Relaxed structures: In0.1875Ga0.8125As0.25Sb0.75/In0.5Al0.5As0.9375Sb0.0625 on GaSb(001)

Each layer is strained to the substrate's lattice, and an alloy is one quasirandom cell.

Bulk In0.5Al0.5As0.9375Sb0.0625, strained in its (001) plane (8 Al, 15 As, 8 In and 1 Sb atoms), relaxed in r2SCAN+rVV10:
32
Lattice="8.6394 0 0 0 8.6394 0 0 0 11.3319" pbc="T T T"
In 0.041 0.053 0.74
In 0.039 4.274 0.728
Al 4.288 4.338 0.66
In 4.285 8.609 0.663
As 6.359 4.303 2.034
As 6.464 0.019 2.155
As 2.29 4.419 2.151
As 2.181 8.548 2.272
In 2.208 2.199 3.626
In 6.425 2.2 3.623
Al 2.196 6.446 3.6
In 6.443 6.443 3.591
As 0.106 6.364 4.957
As 8.636 2.265 5.077
As 4.209 6.478 5.072
As 4.318 2.161 5.193
Al 4.287 4.336 6.401
Al 0.034 4.351 6.409
In 0.037 8.598 6.425
Al 4.287 8.622 6.408
As 6.463 4.416 7.645
As 2.178 4.306 7.761
As 6.354 8.549 7.757
As 2.291 0.015 7.872
In 6.441 2.197 9.149
Al 2.291 6.447 9.081
Al 6.336 6.446 9.065
Al 2.2 2.193 9.16
Sb 8.63 6.488 10.399
As 0.111 2.159 10.501
As 4.315 6.364 10.519
As 4.208 2.264 10.618

A superlattice of the two layers (10 Al, 29 As, 19 Ga, 19 In and 19 Sb atoms), relaxed in r2SCAN:
96
Lattice="8.6394 0 0 0 8.6394 0 0 0 35.1415" pbc="T T T"
Ga 0.056 4.33 0.709
Ga 4.271 4.313 0.77
In 0.129 8.626 0.758
Ga 4.191 0.016 0.891
Sb 6.498 4.252 2.169
Sb 6.431 0.079 2.279
Sb 2.151 4.326 2.316
As 2.21 0.015 2.403
Ga 2.102 2.105 3.8
Ga 6.563 2.198 3.817
In 6.456 6.449 3.834
Ga 2.188 6.562 3.768
As 0.012 2.232 5.197
Sb 4.329 2.155 5.288
Sb 0.108 6.406 5.356
Sb 4.219 6.495 5.447
In 0.003 0.143 6.806
Ga 0.033 4.171 6.771
Ga 4.31 0.06 6.895
Ga 4.295 4.266 6.853
Sb 6.484 4.266 8.334
Sb 2.157 4.239 8.36
Sb 6.41 0.044 8.456
Sb 2.224 0.06 8.468
Ga 2.177 6.438 9.818
Ga 6.454 6.451 9.845
Ga 2.184 2.187 10.002
Ga 6.446 2.181 10.005
As 0.02 2.219 11.266
Sb 0.009 6.406 11.298
As 4.285 2.163 11.367
Sb 4.301 6.463 11.405
Ga 0.022 4.189 12.721
In 0.094 0.106 12.844
Ga 4.215 0.139 12.837
Ga 4.303 4.17 12.797
Sb 6.51 4.155 14.235
Sb 6.382 0.154 14.334
Sb 2.138 4.268 14.295
As 2.253 0.067 14.377
Ga 2.204 6.566 15.677
In 6.43 6.447 15.771
Ga 2.113 2.096 15.852
Ga 6.557 2.183 15.98
Sb 0.114 6.518 17.245
As 0.052 2.13 17.278
Sb 4.29 2.238 17.39
Sb 4.196 6.396 17.386
In 0.043 0.071 18.934
In 0.071 4.256 18.854
Al 4.257 4.321 19.008
In 4.283 8.632 19.022
As 6.41 4.317 20.245
As 6.508 0.012 20.419
As 2.235 4.39 20.424
As 2.134 8.565 20.547
Al 2.17 6.445 21.842
In 6.471 6.434 21.838
In 2.174 2.192 21.913
In 6.458 2.215 21.85
As 0.111 6.359 23.223
As 4.21 6.474 23.283
As 4.332 2.164 23.404
As 8.621 2.268 23.359
Al 4.289 4.335 24.616
Al 4.29 8.624 24.619
Al 0.034 4.354 24.664
In 0.034 8.594 24.674
As 6.456 4.417 25.866
As 2.187 4.305 25.982
As 6.346 8.55 25.978
As 2.301 0.018 26.093
Al 2.298 6.446 27.29
Al 6.33 6.447 27.269
Al 2.206 2.198 27.378
In 6.442 2.199 27.364
Sb 8.627 6.482 28.589
As 0.113 2.168 28.714
As 4.322 6.362 28.714
As 4.213 2.268 28.828
Al 4.301 4.348 30.186
In 4.291 8.604 30.175
In 0.041 0.044 30.259
In 0.026 4.286 30.272
As 6.346 4.31 31.593
As 6.462 0.018 31.666
As 2.304 4.444 31.653
As 2.19 8.528 31.769
In 2.217 2.2 33.059
Al 2.21 6.449 33.122
In 6.424 6.47 33.13
In 6.405 2.178 33.154
As 0.112 6.381 34.45
As 0.035 2.257 34.507
As 4.2 6.505 34.632
As 4.26 2.138 34.684
